Relaxed surfaces of Gd4Ni3Bi8 (P-42m)

Miller indices refer to the conventional cell with roughly a = 6.4 Å, c = 9.5 Å. A slab's termination, or an adsorbate's site, needn't be the most stable one. Unless it was free, the lattice is the bulk crystal's, which may come from another functional.

A (103) slab (64 Bi, 32 Gd and 24 Ni atoms), relaxed in r2SCAN with the first 52 atoms held:
120
Lattice="12.7518 0 0 0 21.3644 0 0 0 29.4158" pbc="T T F"
Gd 4.752 3.894 12.142
Gd 11.127 3.894 12.142
Bi 4.824 17.935 12.386
Bi 11.2 17.935 12.386
Bi 1.552 3.438 12.897
Bi 7.928 3.438 12.897
Gd 1.624 17.609 13.205
Gd 8 17.609 13.205
Ni 3.188 1.469 13.37
Ni 9.564 1.469 13.37
Bi 0 12.151 13.37
Bi 3.188 12.151 13.37
Bi 6.376 12.151 13.37
Bi 9.564 12.151 13.37
Gd 1.624 6.694 13.535
Gd 8 6.694 13.535
Bi 1.552 20.865 13.843
Bi 7.928 20.865 13.843
Bi 4.824 6.368 14.355
Bi 11.2 6.368 14.355
Gd 4.752 20.408 14.598
Gd 11.127 20.408 14.598
Ni 0 4.323 14.79
Ni 3.188 4.323 14.79
Ni 6.376 4.323 14.79
Ni 9.564 4.323 14.79
Bi 0 15.006 14.79
Bi 3.188 15.006 14.79
Bi 6.376 15.006 14.79
Bi 9.564 15.006 14.79
Gd 4.752 9.603 14.982
Gd 11.127 9.603 14.982
Bi 4.824 2.279 15.226
Bi 11.2 2.279 15.226
Bi 1.552 9.146 15.737
Bi 7.928 9.146 15.737
Gd 1.624 1.952 16.045
Gd 8 1.952 16.045
Ni 3.188 7.178 16.21
Ni 9.564 7.178 16.21
Bi 0 17.86 16.21
Bi 3.188 17.86 16.21
Bi 6.376 17.86 16.21
Bi 9.564 17.86 16.21
Gd 1.624 12.403 16.375
Gd 8 12.403 16.375
Bi 1.552 5.209 16.684
Bi 7.928 5.209 16.684
Bi 4.824 12.076 17.195
Bi 11.2 12.076 17.195
Gd 4.752 4.752 17.438
Gd 11.127 4.752 17.438
Bi 2.775 0.236 7.723
Bi 9.151 0.236 7.723
Bi 6.11 0.721 7.841
Bi 12.485 0.721 7.841
Bi 3.164 3.128 8.903
Bi 9.54 3.128 8.903
Bi 6.364 3.505 8.987
Bi 12.74 3.505 8.987
Gd 4.6 19.525 9.512
Gd 10.976 19.525 9.512
Bi 1.362 18.975 9.743
Bi 7.738 18.975 9.743
Bi 3.045 6.268 10.471
Bi 9.42 6.268 10.471
Bi 6.333 6.48 10.583
Bi 12.709 6.48 10.583
Gd 1.511 0.95 10.767
Gd 7.887 0.95 10.767
Ni 2.964 17.353 10.78
Ni 9.34 17.353 10.78
Bi 1.623 15.197 10.885
Bi 7.999 15.197 10.885
Bi 4.74 0.553 11.532
Bi 11.116 0.553 11.532
Bi 3.253 9.14 11.789
Bi 9.629 9.14 11.789
Bi 0.031 9.292 11.806
Bi 6.407 9.292 11.806
Ni 2.914 19.843 11.803
Ni 9.29 19.843 11.803
Gd 4.778 14.776 11.896
Gd 11.154 14.776 11.896
Ni 0.162 19.93 11.865
Ni 6.537 19.93 11.865
Ni 3.536 9.764 17.428
Ni 9.912 9.764 17.428
Ni 6.206 9.873 17.724
Ni 12.582 9.873 17.724
Gd 4.716 15.242 17.736
Gd 11.092 15.242 17.736
Bi 0.07 20.7 17.773
Bi 6.446 20.7 17.773
Bi 3.132 20.789 17.762
Bi 9.508 20.789 17.762
Bi 1.504 14.877 18.438
Bi 7.88 14.877 18.438
Bi 4.778 7.686 18.485
Bi 11.154 7.686 18.485
Gd 1.599 7.8 18.572
Gd 7.975 7.8 18.572
Gd 1.594 17.931 19.09
Gd 7.97 17.931 19.09
Ni 3.216 12.939 19.222
Ni 9.592 12.939 19.222
Bi 1.612 10.747 19.645
Bi 7.988 10.747 19.645
Gd 4.774 10.651 19.981
Gd 11.149 10.651 19.981
Ni 3.484 15.426 20.082
Ni 9.86 15.426 20.082
Ni 6.008 15.467 20.175
Ni 12.384 15.467 20.175
Bi 4.715 17.701 20.299
Bi 11.091 17.701 20.299
Gd 1.445 13.538 21.227
Gd 7.821 13.538 21.227
Bi 4.611 13.6 21.513
Bi 10.987 13.6 21.513

A (201) slab (64 Bi, 32 Gd and 24 Ni atoms), relaxed in r2SCAN with the first 56 atoms held:
120
Lattice="12.7518 0 0 0 20.0731 0 0 0 29.6464" pbc="T T F"
Bi 0 6.537 12.224
Bi 3.188 6.537 12.224
Bi 6.376 6.537 12.224
Bi 9.564 6.537 12.224
Bi 0 16.574 12.224
Bi 3.188 16.574 12.224
Bi 6.376 16.574 12.224
Bi 9.564 16.574 12.224
Bi 4.824 10.309 12.597
Bi 11.2 10.309 12.597
Bi 1.552 0.299 12.678
Bi 7.928 0.299 12.678
Gd 1.624 9.498 12.946
Gd 8 9.498 12.946
Gd 4.752 19.515 12.888
Gd 11.127 19.515 12.888
Ni 3.188 2.025 13.736
Ni 9.564 2.025 13.736
Ni 0 12.062 13.736
Ni 3.188 12.062 13.736
Ni 6.376 12.062 13.736
Ni 9.564 12.062 13.736
Gd 1.624 14.625 14.526
Gd 8 14.625 14.526
Gd 4.752 4.608 14.584
Gd 11.127 4.608 14.584
Bi 1.552 3.751 14.794
Bi 7.928 3.751 14.794
Bi 4.824 13.815 14.874
Bi 11.2 13.815 14.874
Bi 0 7.55 15.247
Bi 3.188 7.55 15.247
Bi 6.376 7.55 15.247
Bi 9.564 7.55 15.247
Bi 0 17.586 15.247
Bi 3.188 17.586 15.247
Bi 6.376 17.586 15.247
Bi 9.564 17.586 15.247
Bi 4.824 1.285 15.62
Bi 11.2 1.285 15.62
Bi 1.552 11.348 15.7
Bi 7.928 11.348 15.7
Gd 4.752 10.491 15.911
Gd 11.127 10.491 15.911
Gd 1.624 0.474 15.968
Gd 8 0.474 15.968
Ni 0 3.038 16.759
Ni 3.188 3.038 16.759
Ni 6.376 3.038 16.759
Ni 9.564 3.038 16.759
Ni 3.188 13.074 16.759
Ni 9.564 13.074 16.759
Gd 1.624 5.601 17.549
Gd 8 5.601 17.549
Gd 4.752 15.657 17.606
Gd 11.127 15.657 17.606
Ni 2.876 0.281 8.584
Ni 9.252 0.281 8.584
Bi 1.272 2.216 8.66
Bi 7.648 2.216 8.66
Gd 4.525 2.208 8.816
Gd 10.901 2.208 8.816
Bi 4.898 19.031 9.408
Bi 11.274 19.031 9.408
Gd 1.611 18.677 10.144
Gd 7.987 18.677 10.144
Ni 6.166 0.988 10.702
Ni 12.542 0.988 10.702
Ni 3.504 0.789 10.951
Ni 9.88 0.789 10.951
Ni 3.009 11.411 11.333
Ni 9.385 11.411 11.333
Gd 1.565 3.514 11.619
Gd 7.941 3.514 11.619
Bi 1.146 12.985 11.552
Bi 7.522 12.985 11.552
Gd 4.491 13.663 11.763
Gd 10.867 13.663 11.763
Bi 4.77 2.964 11.862
Bi 11.145 2.964 11.862
Bi 1.513 14.822 17.679
Bi 7.889 14.822 17.679
Bi 4.793 4.734 17.953
Bi 11.169 4.734 17.953
Bi 0.077 8.481 18.344
Bi 6.453 8.481 18.344
Bi 3.17 18.619 18.331
Bi 6.366 18.629 18.343
Bi 9.546 18.619 18.331
Bi 12.742 18.629 18.343
Bi 3.244 8.498 18.441
Bi 9.62 8.498 18.441
Bi 4.866 12.374 18.583
Bi 11.242 12.374 18.583
Bi 1.589 2.377 18.743
Bi 7.964 2.377 18.743
Gd 4.758 1.397 18.877
Gd 11.133 1.397 18.877
Gd 1.67 11.454 18.994
Gd 8.046 11.454 18.994
Ni 2.957 13.959 19.676
Ni 9.333 13.959 19.676
Ni 0.184 14.061 19.785
Ni 6.56 14.061 19.785
Gd 1.59 16.631 20.433
Gd 7.966 16.631 20.433
Bi 4.729 15.739 20.833
Bi 11.105 15.739 20.833
Bi 3.152 19.669 21.244
Bi 9.528 19.669 21.244
Bi 3.607 9.578 21.332
Bi 9.983 9.578 21.332
Bi 6.329 19.488 21.302
Bi 12.705 19.488 21.302
Gd 4.7 12.608 21.673
Gd 11.076 12.608 21.673
Bi 1.614 13.506 21.915
Bi 7.99 13.506 21.915
Bi 0.836 10.482 21.998
Bi 7.212 10.482 21.998

A (100) slab (16 Bi, 8 Gd and 6 Ni atoms, net moment 0.6 μB), relaxed in r2SCAN with the first 15 atoms held:
30
Lattice="6.3759 0 0 0 9.5168 0 0 0 26.5802" pbc="T T F"
Ni 0 0 10.878
Ni 3.188 0 10.878
Bi 0 4.758 10.878
Bi 3.188 4.758 10.878
Gd 4.752 2.18 12.442
Gd 1.624 7.337 12.442
Bi 1.552 1.3 12.514
Bi 4.824 8.216 12.514
Ni 3.188 0 14.066
Bi 0 4.758 14.066
Bi 3.188 4.758 14.066
Bi 4.824 1.3 15.618
Bi 1.552 8.216 15.618
Gd 1.624 2.18 15.69
Gd 4.752 7.337 15.69
Bi 3.188 4.758 7.706
Bi 0 4.758 7.752
Ni 3.188 0 8.402
Bi 5.043 1.44 9.16
Bi 1.333 8.077 9.16
Gd 1.741 2.229 9.383
Gd 4.635 7.288 9.383
Ni 0 0 17.295
Ni 3.188 0 17.294
Bi 0 4.758 17.428
Bi 3.188 4.758 17.53
Gd 4.751 2.091 18.602
Gd 1.624 7.426 18.602
Bi 1.582 1.326 18.913
Bi 4.794 8.191 18.913

A (103) slab (64 Bi, 32 Gd and 24 Ni atoms), relaxed in r2SCAN with the first 66 atoms held:
120
Lattice="12.7518 0 0 0 21.3644 0 0 0 30.8088" pbc="T T F"
Bi 1.552 20.865 12.231
Bi 7.928 20.865 12.231
Bi 4.824 6.368 12.743
Bi 11.2 6.368 12.743
Gd 4.752 20.408 12.986
Gd 11.127 20.408 12.986
Ni 0 4.323 13.178
Ni 3.188 4.323 13.178
Ni 6.376 4.323 13.178
Ni 9.564 4.323 13.178
Bi 0 15.006 13.178
Bi 3.188 15.006 13.178
Bi 6.376 15.006 13.178
Bi 9.564 15.006 13.178
Gd 4.752 9.603 13.37
Gd 11.127 9.603 13.37
Bi 4.824 2.279 13.614
Bi 11.2 2.279 13.614
Bi 1.552 9.146 14.125
Bi 7.928 9.146 14.125
Gd 1.624 1.952 14.433
Gd 8 1.952 14.433
Ni 3.188 7.178 14.598
Ni 9.564 7.178 14.598
Bi 0 17.86 14.598
Bi 3.188 17.86 14.598
Bi 6.376 17.86 14.598
Bi 9.564 17.86 14.598
Gd 1.624 12.403 14.763
Gd 8 12.403 14.763
Bi 1.552 5.209 15.071
Bi 7.928 5.209 15.071
Bi 4.824 12.076 15.583
Bi 11.2 12.076 15.583
Gd 4.752 4.752 15.826
Gd 11.127 4.752 15.826
Ni 0 10.032 16.018
Ni 3.188 10.032 16.018
Ni 6.376 10.032 16.018
Ni 9.564 10.032 16.018
Bi 0 20.714 16.018
Bi 3.188 20.714 16.018
Bi 6.376 20.714 16.018
Bi 9.564 20.714 16.018
Gd 4.752 15.311 16.21
Gd 11.127 15.311 16.21
Bi 4.824 7.987 16.454
Bi 11.2 7.987 16.454
Bi 1.552 14.854 16.965
Bi 7.928 14.854 16.965
Gd 1.624 7.661 17.274
Gd 8 7.661 17.274
Bi 0 2.204 17.438
Bi 3.188 2.204 17.438
Bi 6.376 2.204 17.438
Bi 9.564 2.204 17.438
Ni 3.188 12.886 17.438
Ni 9.564 12.886 17.438
Gd 1.624 18.111 17.603
Gd 8 18.111 17.603
Bi 1.552 10.917 17.912
Bi 7.928 10.917 17.912
Bi 4.824 17.784 18.423
Bi 11.2 17.784 18.423
Gd 4.752 10.461 18.667
Gd 11.127 10.461 18.667
Gd 4.753 19.274 8.264
Gd 11.129 19.274 8.264
Bi 1.591 19.142 8.563
Bi 7.967 19.142 8.563
Gd 1.57 0.816 9.374
Gd 7.946 0.816 9.374
Bi 4.771 0.922 9.375
Bi 11.147 0.922 9.375
Ni 6.085 20.103 10.377
Ni 12.461 20.103 10.377
Ni 3.501 20.163 10.469
Ni 9.877 20.163 10.469
Gd 4.793 3.745 10.827
Gd 11.169 3.745 10.827
Bi 4.788 17.759 10.937
Bi 11.164 17.759 10.937
Bi 1.614 3.577 11.073
Bi 7.99 3.577 11.073
Ni 3.264 1.409 11.551
Ni 9.64 1.409 11.551
Gd 1.626 17.773 11.618
Gd 8.002 17.773 11.618
Gd 1.624 6.541 12.209
Gd 8 6.541 12.209
Bi 3.2 4.985 18.841
Bi 9.576 4.985 18.841
Ni 3.02 15.705 18.895
Ni 9.395 15.705 18.895
Bi 6.317 5.048 18.977
Bi 12.692 5.048 18.977
Ni 0.202 15.728 19.002
Ni 6.578 15.728 19.002
Bi 4.783 13.721 19.31
Bi 11.159 13.721 19.31
Ni 2.945 17.801 20.065
Ni 9.321 17.801 20.065
Bi 6.344 7.915 20.169
Bi 12.72 7.915 20.169
Gd 1.498 13.418 20.167
Gd 7.874 13.418 20.167
Bi 3.065 7.99 20.473
Bi 9.441 7.99 20.473
Bi 0.932 17.002 21.232
Bi 7.308 17.002 21.232
Gd 4.357 16.004 21.407
Gd 10.732 16.004 21.407
Bi 3.166 10.826 21.582
Bi 9.542 10.826 21.582
Bi 6.236 10.718 21.907
Bi 12.612 10.718 21.907
Bi 5.687 13.491 23.073
Bi 12.063 13.491 23.073
Bi 2.005 14.74 23.127
Bi 8.381 14.74 23.127

A (214) slab (48 Bi, 24 Gd and 18 Ni atoms, net moment 0.5 μB), relaxed in r2SCAN with the first 38 atoms held:
90
Lattice="14.257 0 0 -5.7028 14.8545 0 0 0 27.7595" pbc="T T F"
Gd 2.179 5.688 11.537
Ni 1.426 2.66 11.849
Bi -1.426 10.088 11.849
Bi 5.703 10.088 11.849
Gd 2.125 14.445 12.126
Bi 9.248 5.092 12.184
Bi 10.636 1.294 12.403
Gd -2.179 6.804 12.467
Ni 4.277 3.755 12.762
Ni 11.406 3.755 12.762
Bi 1.426 11.182 12.762
Bi 8.554 11.182 12.762
Gd 3.578 0.748 13.092
Bi 5.009 6.274 13.17
Bi 6.472 2.36 13.292
Gd 7.882 7.878 13.363
Ni 7.128 4.85 13.676
Bi -2.851 12.277 13.676
Bi 4.277 12.277 13.676
Gd 13.531 1.78 13.953
Bi 0.694 7.281 14.011
Bi 2.082 3.484 14.23
Gd 3.523 8.993 14.294
Ni 2.851 5.944 14.589
Ni 9.98 5.944 14.589
Bi 0 13.372 14.589
Bi 7.128 13.372 14.589
Gd 9.281 2.937 14.919
Bi 10.712 8.463 14.997
Bi 12.175 4.549 15.119
Gd -0.672 10.067 15.19
Ni -1.426 7.039 15.503
Bi -4.277 14.466 15.503
Bi 2.851 14.466 15.503
Gd 4.976 3.969 15.78
Bi 6.397 9.471 15.838
Bi 7.784 5.673 16.056
Gd 9.226 11.183 16.121
Bi -3.824 14.182 7.632
Gd 4.813 0.861 8.309
Bi 11.908 0.639 8.579
Ni -1.668 13.209 8.609
Bi 7.714 2.133 9.033
Gd 0.702 2.069 9.094
Ni 8.465 14.481 9.318
Bi 3.55 12.911 9.394
Ni 1.492 14.508 9.576
Gd 0.72 11.357 9.671
Gd 10.674 3.245 9.941
Bi -0.064 8.028 9.921
Ni 9.627 0.546 9.994
Bi 3.558 3.071 10.232
Bi 7.042 7.82 10.165
Gd -3.592 12.338 10.406
Bi 2.767 8.856 10.694
Ni 5.754 1.557 10.81
Gd 6.404 4.568 10.828
Bi 9.878 8.953 10.782
Ni 12.938 1.495 10.945
Bi -0.735 13.856 10.864
Bi -0.711 4.133 11.189
Gd 6.302 13.466 11.289
Bi 0.785 0.076 11.714
Ni 1.407 8.261 16.427
Bi 11.385 0.652 16.544
Ni 8.56 8.212 16.499
Bi 4.19 0.777 16.551
Gd 0.692 5.08 16.585
Bi 2.247 10.821 16.688
Gd 5.085 12.194 16.887
Bi 3.572 6.648 16.983
Ni 4.172 9.128 17.252
Gd 10.666 6.108 17.511
Bi 7.083 1.851 17.568
Bi -0.006 1.961 17.679
Gd 0.381 13.266 17.668
Ni 0.067 10.177 17.841
Bi -2.213 11.355 17.914
Bi -0.826 7.792 18.021
Ni 7.381 9.902 18.174
Bi 2.782 3.088 18.347
Bi 9.948 3.021 18.368
Gd 6.473 7.327 18.439
Bi 9.675 8.957 18.766
Gd 2.208 8.719 19.132
Bi -1.324 4.218 19.241
Bi 5.866 4.148 19.298
Bi 5.184 10.236 19.493
Bi 1.413 5.652 19.729
Bi 8.584 5.31 20.032
